Relaxed crystal structures

Ni15Cu4Ga (P4/mmm), relaxed in r2SCAN:
{"group": "P4/mmm", "cell": {"a": 3.509, "c": 17.503}, "sites": [["Ni", "1a", 0, 0, 0], ["Ni", "2e", 0, 0.5, 0.5], ["Ni", "2g", 0, 0, 0.2013], ["Ni", "2g", 0, 0, 0.4006], ["Ni", "4i", 0, 0.5, 0.1018], ["Ni", "4i", 0, 0.5, 0.3009], ["Cu", "2h", 0.5, 0.5, 0.2015], ["Cu", "2h", 0.5, 0.5, 0.4003], ["Ga", "1c", 0.5, 0.5, 0]]}

NbNi12Ga3 (P4/mmm), relaxed in r2SCAN:
{"group": "P4/mmm", "cell": {"a": 3.576, "c": 14.137}, "sites": [["Nb", "1a", 0, 0, 0], ["Ni", "1c", 0.5, 0.5, 0], ["Ni", "1d", 0.5, 0.5, 0.5], ["Ni", "2h", 0.5, 0.5, 0.2529], ["Ni", "4i", 0, 0.5, 0.1287], ["Ni", "4i", 0, 0.5, 0.3768], ["Ga", "1b", 0, 0, 0.5], ["Ga", "2g", 0, 0, 0.2551]]}

CrNi14Ga (P4/mmm), relaxed in r2SCAN:
{"group": "P4/mmm", "cell": {"a": 4.96, "c": 7.034}, "sites": [["Cr", "1a", 0, 0, 0], ["Ni", "1b", 0, 0, 0.5], ["Ni", "1d", 0.5, 0.5, 0.5], ["Ni", "2e", 0, 0.5, 0.5], ["Ni", "2f", 0, 0.5, 0], ["Ni", "8r", 0.2493, 0.2493, 0.2551], ["Ga", "1c", 0.5, 0.5, 0]]}

MnNi9Ga2 (P4/mmm), relaxed in r2SCAN:
{"group": "P4/mmm", "cell": {"a": 3.548, "c": 10.586}, "sites": [["Mn", "1a", 0, 0, 0], ["Ni", "1c", 0.5, 0.5, 0], ["Ni", "2e", 0, 0.5, 0.5], ["Ni", "2h", 0.5, 0.5, 0.334], ["Ni", "4i", 0, 0.5, 0.1672], ["Ga", "2g", 0, 0, 0.3337]]}
